Relaxed point defects in Ca8As2S5 (P21/c)

Each is one defect in a periodic cell, named by the atoms that it adds and removes. Nearby atoms may have rearranged, and its site needn't be the most stable one. Unless it was free, the lattice is the bulk crystal's, which may come from another functional.

One S vacancy (As16Ca64S39), relaxed in r2SCAN:
119
Lattice="4.7135 0 7.8123 18.8482 0 7.8276 0 27.1991 0" pbc="T T T"
Ca 0.009 -0.002 0.005
Ca 2.384 25.5 2.847
Ca 2.38 15.335 2.851
Ca 3.554 5.048 3.213
Ca 3.56 8.563 3.201
As 3.589 18.036 3.211
S 3.585 22.908 3.215
S 4.706 11.049 3.536
S 4.732 2.58 3.576
Ca 4.939 20.478 3.626
Ca 5.9 -0.001 3.911
Ca 5.886 13.596 3.909
Ca 6.849 6.726 4.196
S 7.059 24.618 4.247
S 7.067 16.146 4.282
S 8.204 4.295 4.605
As 8.186 9.173 4.608
Ca 8.209 18.63 4.622
Ca 8.249 22.161 4.606
Ca 9.405 1.698 4.974
Ca 9.392 11.863 4.966
S 3.532 14.431 5.337
S 10.6 14.432 5.345
S 3.553 26.357 5.322
S 10.618 26.359 5.328
As 4.328 6.746 5.568
As 11.385 6.77 5.567
Ca 4.696 17 5.661
Ca 11.764 17.001 5.669
Ca 4.71 23.795 5.7
Ca 11.774 23.8 5.706
Ca 5.901 10.203 6.027
Ca 12.965 10.2 6.029
Ca 5.902 3.41 6.06
Ca 12.961 3.405 6.065
As 6.28 20.376 6.159
As 13.348 20.374 6.166
S 7.072 0.833 6.385
S 14.145 0.839 6.385
S 7.055 12.759 6.404
S 14.121 12.76 6.411
Ca 8.263 15.297 6.754
Ca 15.33 15.296 6.761
Ca 8.281 25.465 6.764
Ca 15.348 25.463 6.772
Ca 9.456 5.031 7.107
Ca 16.542 5.042 7.14
Ca 9.425 8.559 7.124
Ca 16.485 8.557 7.125
S 9.468 17.896 7.122
S 16.536 17.895 7.13
As 9.486 22.768 7.123
As 16.554 22.768 7.131
S 10.606 2.55 7.445
S 17.672 2.545 7.459
S 10.614 11.018 7.484
S 17.681 11.016 7.489
Ca 10.829 20.324 7.536
Ca 17.896 20.323 7.544
Ca 11.786 0.001 7.82
Ca 11.777 13.598 7.819
Ca 18.843 13.597 7.826
Ca 5.665 6.873 8.113
Ca 12.743 6.87 8.09
S 5.871 16.185 8.146
S 12.939 16.186 8.154
S 5.9 24.656 8.189
S 12.967 24.658 8.193
As 7.011 4.423 8.525
As 14.091 4.421 8.508
S 7.022 9.301 8.511
S 14.085 9.304 8.513
Ca 7.065 18.642 8.506
Ca 14.133 18.642 8.514
Ca 7.04 22.172 8.527
Ca 14.106 22.173 8.533
Ca 8.224 1.736 8.872
Ca 15.29 1.733 8.877
Ca 8.223 11.899 8.878
Ca 15.289 11.899 8.882
S 9.43 14.441 9.228
S 16.497 14.441 9.234
S 9.433 26.369 9.25
S 16.502 26.368 9.257
As 10.224 6.828 9.474
As 17.277 6.849 9.484
Ca 10.587 16.995 9.606
Ca 17.654 16.995 9.613
Ca 10.599 23.794 9.574
Ca 17.666 23.793 9.582
Ca 11.799 3.4 9.934
Ca 18.853 3.391 9.938
Ca 11.79 10.192 9.967
Ca 18.852 10.192 9.976
As 12.171 20.44 10.068
As 19.238 20.44 10.076
S 12.955 0.842 10.314
S 20.025 0.849 10.333
S 12.953 12.77 10.291
S 20.02 12.77 10.297
Ca 14.162 15.335 10.671
Ca 14.164 25.502 10.667
Ca 15.331 5.041 11.035
Ca 15.348 8.571 11.018
As 15.37 18.036 11.031
S 15.366 22.908 11.034
S 16.516 2.578 11.395
S 16.485 11.056 11.355
Ca 16.72 20.478 11.446
Ca 17.676 -0.001 11.731
Ca 17.668 13.598 11.728
Ca 18.651 6.694 12.022
S 18.848 16.147 12.101
S 18.839 24.619 12.067
As 19.963 9.174 12.424
Ca 19.99 18.63 12.442
Ca 20.029 22.161 12.426
Ca 21.205 1.679 12.801
Ca 21.171 11.861 12.784
